Relaxed structures from a DFT study of gaseous Mo(NMe2); name: (dimethylamido)molybdenum

They can include metastable forms and fragments. An ion may have rearranged or come apart. Learned potentials proposed many of the starting structures.

The neutral form of Mo(NMe2) (2 C, 6 H, 1 Mo and 1 N atoms, sextet), relaxed in ωB97X-D3(BJ):
10
pbc="F F F"
Mo 2.118 0.857 -1.092
C -0.829 0.294 -0.856
N 0.476 0.187 -0.248
C 0.454 -0.447 1.05
H -0.759 0.782 -1.834
H -1.523 0.887 -0.239
H -1.291 -0.694 -1.013
H 0.063 -1.475 0.997
H 1.464 -0.5 1.468
H -0.172 0.108 1.767

The cation of Mo(NMe2) (2 C, 6 H, 1 Mo and 1 N atoms, charge +1, quintet), relaxed in ωB97X-D3(BJ):
10
pbc="F F F"
Mo 2.045 0.816 -1.06
C -0.836 0.302 -0.872
N 0.484 0.191 -0.251
C 0.467 -0.449 1.063
H -0.767 0.787 -1.846
H -1.494 0.888 -0.225
H -1.262 -0.698 -0.999
H 0.063 -1.461 0.969
H 1.472 -0.503 1.482
H -0.172 0.126 1.74

The anion of Mo(NMe2) (2 C, 6 H, 1 Mo and 1 N atoms, charge -1, quintet), relaxed in ωB97X-D3(BJ):
10
pbc="F F F"
Mo 2.165 0.871 -1.119
C -0.823 0.289 -0.844
N 0.478 0.187 -0.249
C 0.445 -0.442 1.039
H -0.753 0.773 -1.823
H -1.526 0.884 -0.228
H -1.298 -0.701 -0.997
H 0.043 -1.474 0.998
H 1.455 -0.499 1.458
H -0.185 0.112 1.765
